Relaxed structures from a DFT study of interstitial H near the interface of amorphous HfO2 on amorphous InGaZn4O7

They can include metastable forms and reference structures, such as a clean host or a free molecule. Learned potentials proposed many of the starting structures, and made any amorphous part.

A periodic cell (Ga22HHf80In22O314Zn88, charge -1), relaxed in HSE06:
527
Lattice="11 11 0 -11 11 0 0 0 26.5684" pbc="T T T"
O -6.592 8.615 0.089
O 4.394 8.612 0.12
O -0.047 7.108 0.535
O -0.045 18.113 0.548
O 2.956 6.478 0.642
O 2.961 17.481 0.639
In 1.469 2.516 0.834
In 1.484 13.513 0.85
O -4.205 8.973 0.874
O 6.768 8.959 0.924
O -1.269 9.492 0.866
O -1.283 20.495 0.866
Zn 0.159 21.791 1.025
Zn -3.658 7.097 1.086
Zn 0.171 10.785 1.052
Zn -3.643 18.099 1.119
O -4.82 5.534 1.307
O -4.827 16.542 1.309
Zn -8.129 8.382 1.375
Zn 2.876 8.372 1.434
Zn -5.086 12.792 1.401
Zn 5.91 12.793 1.429
O 1.297 4.477 1.457
O -9.126 9.974 1.461
O 1.879 9.971 1.467
In -2.993 10.514 1.537
O -5.835 10.983 1.475
O 5.17 10.979 1.509
O 1.317 15.478 1.463
In 7.985 10.494 1.576
Zn 4.424 17.002 1.938
O -0.13 1.588 1.955
Zn 4.428 6.032 1.96
O -0.123 12.585 2.011
Zn -7.671 11.072 2.147
Zn -0.82 7.9 2.172
Zn 3.33 11.071 2.165
Zn -0.817 18.926 2.19
O -3.166 12.436 2.254
O 7.831 12.425 2.263
Zn -5.441 9.189 2.452
Zn 5.548 9.155 2.53
O -8.37 12.87 2.462
O 2.63 12.871 2.477
O -5.592 14.214 2.582
O 5.383 14.239 2.573
O -2.116 4.091 2.728
Zn -4.094 4.366 2.727
O -2.564 7.224 2.749
O -2.101 15.123 2.679
Zn -4.081 15.362 2.695
Ga -1.681 2.334 2.765
O -6.721 7.825 2.802
Ga -1.688 13.365 2.75
O -2.553 18.246 2.785
O 4.237 7.809 2.868
Zn 1.47 5.17 3.207
Zn 1.497 16.176 3.216
O -3.929 9.973 3.538
O 3.458 5.423 3.596
O 7.059 9.962 3.586
O 3.477 16.459 3.627
Zn 1.005 1.845 3.699
O 0.108 6.497 3.662
Zn 0.993 12.853 3.721
In -7.259 14.22 3.724
In 3.741 14.221 3.749
O 0.136 17.484 3.668
O -0.73 9.174 3.898
O -0.661 20.143 3.901
O -6.983 10.55 3.982
O 3.991 10.554 4.004
In -1.976 5.692 4.139
In -1.958 16.708 4.12
Zn -2.79 8.647 4.344
O -0.915 1.825 4.444
O 1.742 3.537 4.428
Zn -5.202 11.233 4.388
Zn 5.777 11.25 4.405
O 1.734 14.541 4.433
Zn 8.253 8.725 4.51
O -1.035 12.88 4.485
Ga 3.747 18.128 4.499
O -3.953 4.911 4.635
Ga 3.612 7.048 4.584
O 2.179 8.345 4.572
O -3.915 15.871 4.612
O 2.253 19.321 4.636
Zn -0.859 10.94 4.709
Zn 10.19 10.907 4.722
Ga 0.389 7.946 4.774
Ga 0.456 18.917 4.778
O -5.998 13.079 5.036
O 4.973 13.078 5.039
O -9.671 11.29 5.102
O 1.281 11.305 5.093
Ga -8.221 10.032 5.176
Ga 2.736 10.022 5.166
Zn 6.399 14.336 5.507
Zn -4.647 14.369 5.496
O -2.662 7.218 5.61
O -5.91 7.422 5.695
O 5.031 7.37 5.7
O -2.731 18.169 5.672
Zn 1.02 4.677 5.906
O -0.981 4.931 5.869
Zn 1.027 15.652 5.938
O -0.971 15.94 5.853
Zn -1.457 3.01 6.076
Zn -4.462 6.152 6.141
O 8.921 10.247 6.053
O -2.067 10.476 6.134
O 7.816 13.11 6.14
Zn -1.436 14.049 6.088
Zn -4.483 17.141 6.067
O 2.361 6.078 6.268
O 5.969 10.795 6.38
O -4.956 10.89 6.365
O 2.308 16.989 6.448
Ga 1.195 1.351 6.639
O 0.088 7.945 6.579
O 0.083 18.884 6.567
Ga 1.209 12.331 6.66
O -3.233 13.448 6.739
Zn -5.623 9.022 6.773
Zn 5.333 8.958 6.756
Ga 7.701 11.403 6.829
Zn -6.334 12.304 6.771
Zn 4.711 12.344 6.795
O 0.451 2.982 6.915
O 3.258 9.47 6.884
O -7.613 9.613 6.885
O 0.454 13.959 6.937
O -5.641 15.525 6.893
Ga -3.3 11.544 6.955
O 5.397 15.46 6.955
In -1.55 6.594 7.319
In -1.541 17.541 7.316
Zn -0.812 9.58 7.357
O 2.876 12.11 7.403
O -8.154 12.181 7.433
Zn -0.761 20.524 7.363
Zn 3.695 5.303 7.482
Zn 2 7.67 7.542
Zn 3.731 16.228 7.52
O 0.102 0.291 7.685
O 0.178 11.259 7.743
Zn 1.914 18.512 7.662
O -3.447 5.808 7.93
O -3.358 16.516 8.005
H -2.68 3.172 8.292
O 6.354 8.331 8.358
O -4.689 8.474 8.41
In -4.422 14.67 8.425
Ga -8.33 10.461 8.465
Ga 2.665 10.453 8.476
O -5.758 13.035 8.502
O 5.249 13.033 8.54
In 6.654 14.684 8.522
Zn 0.61 3.901 8.702
O -0.339 5.594 8.741
O 7.713 11.245 8.668
Zn 0.665 14.886 8.729
O -0.305 16.573 8.733
O 3.51 6.897 8.848
O -1.601 8.435 8.753
O -3.281 11.311 8.765
O -1.578 19.367 8.75
O 1.462 20.072 8.8
O 2.591 4.164 8.899
O 1.5 9.06 8.887
O 3.508 17.893 8.915
O 2.621 15.125 8.959
Zn 3.357 13.343 9.238
Zn -7.702 13.364 9.197
Ga 0.231 0.923 9.421
Zn -6.382 8.38 9.5
Zn 4.642 8.358 9.474
Zn 5.791 11.489 9.533
Ga 0.272 11.921 9.465
In -4.281 6.506 9.649
O -6.824 10.274 9.628
O 4.209 10.252 9.591
Zn -5.267 11.546 9.612
In -4.259 17.469 9.607
O -0.275 2.594 9.834
In -3.29 9.384 9.802
In 7.75 9.352 9.764
O -8.976 11.748 9.828
O 2.071 11.771 9.841
O -0.297 13.589 9.82
O -5.653 15.913 10.033
O 5.382 15.902 10.061
In -0.071 8.935 10.274
In -0.038 19.952 10.297
In 3.3 5.522 10.444
O -0.852 10.874 10.409
O 10.108 10.865 10.36
Zn -2.755 12.381 10.444
Zn 8.23 12.411 10.413
O -3.644 14.146 10.413
Ga -0.739 5.923 10.474
In 3.336 16.495 10.486
Ga -0.724 16.934 10.459
O 7.302 14.108 10.685
O -2.579 6.136 10.899
O -4.957 8.008 10.899
O 6.074 7.994 10.859
O -2.57 17.13 10.877
O 6.941 10.975 11.049
O -6.953 13.112 11.032
O 0.489 7.138 11.101
O -4.11 11.006 11.093
O 4.034 13.106 11.101
O 0.527 18.131 11.065
Zn -5.45 14.366 11.355
O -2.086 8.888 11.493
In -7.685 10.998 11.536
In 3.35 11.003 11.537
Zn 5.544 14.321 11.457
O -2.055 19.862 11.478
Zn -2.585 15.288 11.637
Zn -2.589 4.309 11.706
O -0.588 4.565 11.734
O -0.586 15.569 11.713
Zn -0.249 2.63 11.78
Zn -0.246 13.64 11.775
O -9.411 9.802 11.929
O 3.704 6.942 12.049
O 1.622 9.837 11.962
O 2.3 4.63 12.08
O 2.287 15.625 12.106
O 3.709 17.906 12.111
Zn 2.047 7.98 12.167
Zn -1.563 10.63 12.244
Zn 9.406 10.617 12.221
Zn 2.056 18.952 12.173
O -1.928 12.61 12.294
O 9.095 12.578 12.314
Zn -8.266 13.696 12.395
Zn 2.708 13.691 12.422
Zn -2.709 18.398 12.539
Zn -2.705 7.411 12.558
Ga -5.847 7.96 12.606
Ga 5.168 7.965 12.551
O -6.305 9.752 12.605
O 4.731 9.757 12.578
Zn -4.635 10.792 12.94
Zn 6.387 10.801 12.907
O 1.02 1.847 12.981
O 0.995 12.851 12.992
Zn 0.549 5.475 13.076
Zn 0.551 16.459 13.074
O -5.861 15.026 13.167
O 5.12 15.038 13.237
O -4.459 7.04 13.445
O 6.53 7.045 13.423
O -7.284 11.962 13.45
O 3.711 11.936 13.493
O -2.81 4.114 13.637
Zn 3.475 5.124 13.626
O -2.828 15.114 13.562
Zn -9.97 10.877 13.695
Zn 1.06 10.873 13.698
Zn 3.465 16.129 13.653
O 1.395 7.142 13.783
O -4.464 12.628 13.785
O 6.524 12.625 13.782
O 1.378 18.136 13.786
O -1.458 6.673 13.899
O -0.796 9.984 13.886
Ga -2.739 13.286 13.861
Ga 8.258 13.271 13.852
O -1.463 17.675 13.885
O -0.806 20.986 13.875
Zn -4.515 5.099 14.009
Zn -4.519 16.1 13.977
Zn -0.257 8.132 14.34
O -3.837 9.606 14.288
O 7.164 9.612 14.277
Zn -0.269 19.137 14.332
O 2.949 3.218 14.401
O 2.934 14.203 14.421
Zn -6.936 10.28 14.606
Zn 4.077 10.271 14.615
O -0.082 15.286 14.643
O -0.063 4.289 14.653
O -6.494 8.21 14.731
O 4.506 8.226 14.732
Hf 4.79 13.245 14.694
Hf -6.2 13.25 14.672
O -8.824 9.745 14.897
O 2.181 9.74 14.92
Hf 1.131 2.705 14.984
Hf 1.113 13.701 14.998
O -1.702 12.546 15.184
O 9.28 12.544 15.197
Hf -1.726 5.262 15.36
O 3.103 5.772 15.443
Hf 2.573 7.73 15.432
Hf -2.261 10.34 15.375
Hf 8.732 10.349 15.371
Hf -1.73 16.277 15.35
Hf 2.564 18.73 15.425
Hf -4.495 7.857 15.536
Hf 6.498 7.864 15.522
O 3.078 16.772 15.469
O -3.735 5.91 15.64
O -10.043 11.874 15.604
O 0.961 11.869 15.611
O -3.742 16.911 15.612
O -6.235 11.704 16.014
O 4.765 11.708 16.043
O -5.901 14.781 16.035
O -2.534 8.362 16.114
O 5.085 14.776 16.07
O -2.539 19.365 16.107
O 0.638 7.954 16.166
O -2.811 14.779 16.238
O 0.632 18.971 16.16
O -2.808 3.787 16.283
O -3.468 11.477 16.547
O -0.76 10.009 16.626
O 7.526 11.47 16.558
O -0.768 21.016 16.624
O 1.831 3.319 16.809
O 1.812 14.322 16.819
Hf -9.709 10.286 16.864
Hf 1.299 10.286 16.873
O -5.622 6.581 17.022
O 5.381 6.577 17.017
O -5.135 9.116 17.007
O 5.865 9.111 17.009
Hf 3.384 4.636 17.119
Hf 3.373 15.632 17.14
O -1.185 17.045 17.132
O -1.188 6.039 17.15
O -8.112 8.773 17.195
O 2.893 8.769 17.21
Hf -2.274 13.082 17.224
Hf 8.718 13.076 17.239
Hf -4.414 4.723 17.392
Hf -4.408 15.724 17.373
Hf -0.914 8.048 17.465
Hf -0.924 19.055 17.458
Hf -5.157 11.081 17.662
Hf 5.841 11.078 17.675
O -0.751 3.514 18.064
O -9.068 11.702 18.077
O 1.933 11.706 18.086
O -0.759 14.519 18.057
Hf -6.535 7.933 18.187
Hf 4.474 7.931 18.191
O -0.856 1.041 18.303
O 2.979 6.224 18.318
O -0.858 12.043 18.298
O -3.764 13.862 18.328
O 7.228 13.861 18.349
O 2.975 17.23 18.334
Hf 0.904 2.309 18.511
Hf 0.897 13.308 18.517
O -6.12 15.261 18.494
O 4.876 15.274 18.519
O 0.308 9.404 18.649
O 0.307 20.4 18.646
O -3.323 16.807 18.743
O -3.33 5.821 18.766
O -2.262 8.664 18.917
O -2.263 19.667 18.918
O -6.272 9.884 18.962
O 4.734 9.877 18.976
O -3.511 11.287 19.006
O 7.493 11.291 19.016
O 2.317 3.797 19.21
Hf -1.452 5.095 19.191
O -5.916 12.486 19.206
O 5.079 12.484 19.218
O 2.316 14.798 19.213
Hf -1.453 16.099 19.19
O 0.318 6.873 19.347
O 0.308 17.864 19.351
Hf -1.646 10.603 19.567
Hf 9.357 10.605 19.569
O -5.377 7.425 19.83
O 5.636 7.426 19.837
Hf 1.853 5.676 20.079
Hf -6.819 14.224 20.083
Hf 4.179 14.222 20.094
Hf 1.847 16.674 20.088
Hf -3.345 7.668 20.281
Hf 7.659 7.689 20.303
Hf -3.8 12.98 20.311
Hf 7.2 12.977 20.329
O -2.352 3.626 20.379
Hf 1.062 8.757 20.367
O -2.354 14.626 20.373
Hf 1.058 19.756 20.367
O 0.629 1.992 20.515
O 0.624 12.993 20.521
O 2.759 7.568 20.621
O -8.608 10.297 20.559
O 2.39 10.302 20.567
Hf -6.65 10.963 20.554
Hf 4.346 10.964 20.562
O 2.749 18.564 20.633
O -0.055 4.67 20.72
O -0.062 15.668 20.728
O -2.023 12.116 20.842
O -2.007 6.399 20.923
O 8.981 12.113 20.851
O -2.019 17.397 20.926
O -0.127 10.332 21.051
O -5.109 14.406 21.102
O 5.889 14.405 21.112
O -0.126 21.33 21.053
O 3.568 4.986 21.184
O -7.676 12.656 21.171
O 3.323 12.656 21.187
O 3.562 15.983 21.194
O -2.652 9.508 21.282
O 8.352 9.506 21.286
O -4.845 11.509 21.421
O 6.151 11.507 21.432
Hf -0.988 2.726 21.565
Hf -0.995 13.729 21.569
Hf -6.312 7.378 21.668
Hf 4.689 7.384 21.67
Hf -9.423 11.699 21.829
Hf 1.574 11.704 21.839
O -6.284 9.435 21.887
O 4.705 9.44 21.901
O -4.288 7.97 22.143
O -0.044 7.982 22.062
O -0.051 18.98 22.066
O 6.706 7.985 22.164
O 1.403 5.939 22.305
O 1.397 16.934 22.314
Hf -0.772 5.885 22.452
Hf -0.779 16.885 22.457
O -5.26 5.878 22.638
O 5.742 5.882 22.635
Hf -4.393 10.025 22.694
Hf 6.584 10.037 22.727
O -3.151 13.53 22.655
O 7.841 13.524 22.661
Hf -1.115 9.854 22.843
Hf -1.123 20.853 22.845
O -0.154 1.152 22.936
O -0.16 12.153 22.942
O 1.742 3.265 22.971
O -9.36 9.715 22.999
O 1.629 9.722 23.008
O 1.734 14.257 22.975
Hf -4.459 15.069 22.959
Hf 6.54 15.063 22.967
Hf 2.961 4.688 23.135
Hf 2.954 15.679 23.142
O -0.699 3.937 23.183
O -0.703 14.938 23.191
O -2.724 5.483 23.419
O 3.56 7.264 23.355
O -2.726 16.49 23.427
O 3.558 18.264 23.355
Hf 1.534 7.708 23.456
O -2.715 10.88 23.546
Hf 1.528 18.705 23.459
O 8.281 10.881 23.553
O -6.376 14.485 23.621
O 4.62 14.481 23.631
O -2.165 8.266 23.778
O -8.635 11.991 23.764
O 2.356 11.99 23.782
O -2.171 19.27 23.791
Hf -3.885 7.069 24.083
Hf -3.89 18.074 24.098
O -5.265 11.596 24.219
O 5.732 11.585 24.226
Hf 0.548 2.461 24.48
O -0.039 6.718 24.466
O -4.932 8.888 24.474
O 6.052 8.884 24.503
Hf 0.543 13.461 24.491
O -0.044 17.716 24.474
Hf -3.242 12.506 24.629
O -0.216 9.661 24.731
Hf 7.756 12.498 24.651
O -0.21 20.652 24.724
Hf -6.938 12.884 24.838
Hf 4.063 12.878 24.85
Zn -1.855 4.13 24.878
O 2.462 5.673 24.857
O -3.817 14.576 24.949
Zn -1.858 15.135 24.885
O 2.458 16.67 24.86
Hf -9.15 10.428 24.983
Hf 1.843 10.429 25
O 7.188 14.572 24.956
O -1.456 2.097 25.088
O -1.459 13.1 25.094
O -5.398 6.113 25.244
O 5.595 6.115 25.245
O 2.152 8.409 25.269
O 2.152 19.406 25.272
Hf -7.088 7.152 25.451
Hf 3.907 7.16 25.464
O 2.403 2.895 25.59
Hf -1.148 8.091 25.634
O 2.404 13.895 25.598
Hf -1.149 19.094 25.646
O -0.005 4.101 25.723
O -7.326 11.021 25.728
O 3.67 11.02 25.745
O -0.008 15.102 25.735
O -2.803 6.986 25.892
O -2.809 17.995 25.909
O 0.823 0.874 26.015
Hf -5.428 10.185 26.029
O 0.819 11.88 26.043
Hf 5.563 10.176 26.07
O -3.705 11.385 26.287
O 7.298 11.36 26.298
Zn -5.089 15.402 26.251
Zn 5.921 15.392 26.257
Hf 1.096 5.637 26.393
O -5.883 13.602 26.355
O 5.128 13.587 26.361
Hf 1.092 16.638 26.4
